Relaxed surfaces of HgSn2Li2F12 (R-3)

Miller indices refer to the conventional cell with roughly a = 5.1 Å, c = 29.0 Å. A slab's termination, or an adsorbate's site, needn't be the most stable one. Unless it was free, the lattice is the bulk crystal's, which may come from another functional.

A (01-12) slab (36 F, 3 Hg, 6 Li and 6 Sn atoms), relaxed in r2SCAN+rVV10:
51
Lattice="4.9659 0 0 0 10.2023 0 0 0 27.0221" pbc="T T F"
F 1.694 2.208 7.096
F 3.434 4.333 7.772
Li 0.017 5.331 8.157
F 4.146 1.728 8.408
F 1.518 6.551 8.359
Sn 2.509 2.862 8.689
F 3.274 8.645 8.859
F 0.907 3.976 9.133
Hg 4.888 10.185 9.445
F 1.799 1.289 9.703
F 4.079 6.111 9.683
Sn 2.448 7.196 9.951
F 0.899 8.418 10.283
F 3.291 3.531 10.409
Li 4.948 4.6 10.761
F 1.654 5.755 11.048
F 4.091 0.911 11.398
F 3.264 8.055 11.527
F 0.785 3.171 11.873
Li 2.475 4.217 12.089
F 4.137 5.326 12.424
F 1.567 0.619 12.568
Sn 4.946 1.73 12.967
F 0.731 7.583 13.022
F 3.332 2.832 13.26
Hg 2.483 8.994 13.511
F 1.634 4.954 13.762
F 4.235 0.202 14
Sn 0.019 6.056 14.055
F 3.399 7.166 14.454
F 0.829 2.459 14.598
Li 2.491 3.568 14.933
F 4.181 4.614 15.15
F 1.701 9.932 15.496
F 0.875 6.875 15.624
F 3.312 2.03 15.974
Li 0.018 3.185 16.261
F 1.675 4.254 16.613
F 4.067 9.57 16.739
Sn 2.518 0.589 17.071
F 0.887 1.674 17.339
F 3.167 6.496 17.319
Hg 0.078 7.803 17.577
F 4.059 3.81 17.889
F 1.692 9.342 18.163
Sn 2.457 4.923 18.333
F 0.82 6.057 18.615
F 3.448 1.234 18.663
Li 4.949 2.454 18.865
F 1.532 3.452 19.25
F 3.272 5.577 19.926

A (01-15) slab (36 F, 3 Hg, 6 Li and 6 Sn atoms), relaxed in r2SCAN+rVV10:
51
Lattice="4.9659 0 0 2.4829 12.1343 0 0 0 23.945" pbc="T T F"
F 4.28 9.027 6.291
F 1.713 3.073 7.053
F 1.733 8.095 7.486
F 5.96 10.914 7.498
Sn 5.121 9.141 7.987
F 4.137 2.109 8.141
Li 2.676 6.698 8.147
Hg 0.074 0.041 8.384
F 3.359 4.859 8.418
F 4.331 7.374 8.578
F 3.583 10.195 8.726
Sn 2.517 3.068 8.779
F 1.765 1.248 9.165
Li 4.969 5.669 9.256
F 0.91 3.972 9.565
F 1.704 6.512 9.809
F 5.869 9.381 9.808
F 4.108 0.266 10.498
F 3.301 3.106 10.61
F 4.135 5.681 10.949
F 3.243 8.356 11.12
Li 4.983 3.925 11.388
F 4.065 11.646 11.525
Sn 2.507 6.593 11.623
F 0.817 2.185 11.805
Hg 4.979 9.582 11.933
F 1.693 4.845 12.061
Sn 4.969 0.437 12.244
F 5.894 7.519 12.341
Li 2.493 3.105 12.478
F 6.716 10.809 12.746
F 3.341 1.35 12.917
F 4.175 3.924 13.256
F 3.368 6.764 13.368
F 0.806 0.518 14.057
F 4.09 9.783 14.058
F 1.6 3.058 14.301
Li 2.507 1.362 14.61
F 5.711 5.782 14.701
Sn 4.959 3.962 15.087
F 6.376 8.97 15.14
F 5.628 11.79 15.288
F 4.117 2.171 15.448
Hg 2.437 6.989 15.482
Li 4.8 0.332 15.719
F 3.339 4.921 15.725
Sn 4.838 10.023 15.879
F 3.999 8.251 16.368
F 3.26 11.07 16.38
F 5.763 3.958 16.813
F 5.679 10.137 17.575

A (0001) slab (24 F, 2 Hg, 4 Li and 4 Sn atoms), relaxed in r2SCAN+rVV10:
34
Lattice="4.9659 0 0 -2.4829 4.3006 0 0 0 33.8356" pbc="T T F"
Li 0 0 7.765
F 1.713 0.061 8.192
F 4.056 1.453 8.192
F 1.68 2.787 8.192
Sn 2.483 1.434 9.366
F 3.338 0.099 10.545
F 0.9 1.361 10.545
F 3.211 2.841 10.545
Hg 0 2.867 12.015
F 1.577 0.055 13.497
F 4.129 1.338 13.497
F 1.742 2.907 13.497
Sn 0 0 14.68
F 0.805 1.412 15.813
F -1.662 2.898 15.813
F 0.858 4.291 15.813
Li 2.483 1.434 16.904
Li 0 2.867 16.932
F 1.625 0.009 18.023
F 4.145 1.403 18.023
F 1.678 2.888 18.023
Sn 0 0 19.155
F 0.741 1.394 20.338
F -1.647 2.962 20.338
F 0.906 4.245 20.338
Hg 2.483 1.434 21.821
F -0.728 1.459 23.29
F 1.583 2.94 23.29
F -0.855 4.202 23.29
Sn 0 2.867 24.47
F 0.803 1.514 25.644
F -1.573 2.848 25.644
F 0.77 4.239 25.644
Li 0 0 26.07

A (11-20) slab (60 F, 5 Hg, 10 Li and 10 Sn atoms), relaxed in r2SCAN+rVV10:
85
Lattice="8.6011 0 0 2.867 9.7911 0 0 0 27.4627" pbc="T T F"
F 6.11 3.714 7.213
F 4.659 8.74 7.55
F 6.69 6.462 7.663
F 4.413 1.468 7.855
F 7.268 1.366 7.973
Li 7.367 4.832 7.987
F 3.935 6.187 8.122
Sn 5.742 2.515 8.725
Sn 5.371 7.34 8.802
Hg 2.983 9.767 8.759
Li 2.952 4.841 8.981
F 6.855 8.49 9.39
F 4.38 3.745 9.536
F 1.498 3.761 9.53
F 7.118 3.754 9.526
F 10.008 8.257 9.625
F 4.196 8.392 10.017
F 5.807 1.377 10.323
F 2.709 1.463 10.281
F 5.684 6.05 10.288
F 8.622 1.531 10.428
F 8.561 6.059 10.415
F 2.788 5.976 10.512
Li 7.199 4.908 11.147
Hg 4.198 0.014 11.242
Sn 1.431 2.687 11.186
Li 4.338 4.917 11.271
Sn 9.959 7.136 11.26
F 2.864 3.775 12.018
F 8.647 3.82 12.024
F 5.744 3.813 12.062
F 2.726 8.284 12.092
F 8.635 8.359 12.059
F 5.652 8.315 12.221
F 1.504 1.453 12.722
F 4.343 1.511 12.946
F 7.101 1.513 12.855
F 4.318 5.985 12.944
F 7.113 6.001 12.916
F 9.994 6.007 12.894
Hg 0 0 13.731
Sn 5.749 2.68 13.685
Li 2.867 4.886 13.734
Li 8.601 4.906 13.729
Sn 5.719 7.111 13.778
F 4.355 3.79 14.547
F 7.15 3.806 14.519
F 7.125 8.28 14.517
F 1.474 3.784 14.569
F 4.367 8.279 14.608
F 9.964 8.338 14.74
F 5.816 1.477 15.242
F 2.834 1.432 15.404
F 8.742 1.507 15.37
F 2.821 5.971 15.439
F 5.725 5.978 15.401
F 8.604 6.016 15.445
Sn 1.509 2.655 16.203
Li 7.13 4.874 16.192
Hg 7.271 9.778 16.221
Li 4.269 4.883 16.316
Sn 10.037 7.104 16.277
F 2.907 3.732 17.047
F 8.68 3.815 16.95
F 2.846 8.26 17.035
F 5.661 8.414 17.139
F 5.784 3.741 17.174
F 8.759 8.328 17.182
F 7.272 1.399 17.445
F 1.46 1.535 17.837
F 4.35 6.037 17.936
F 7.089 6.046 17.927
F 9.97 6.03 17.932
F 4.613 1.301 18.072
Li 8.516 4.95 18.481
Hg 8.485 0.025 18.704
Sn 6.097 2.451 18.661
Sn 5.726 7.277 18.738
F 7.533 3.604 19.341
Li 4.101 4.959 19.476
F 4.2 8.425 19.49
F 7.055 8.323 19.608
F 4.778 3.329 19.8
F 6.809 1.051 19.913
F 5.358 6.077 20.249
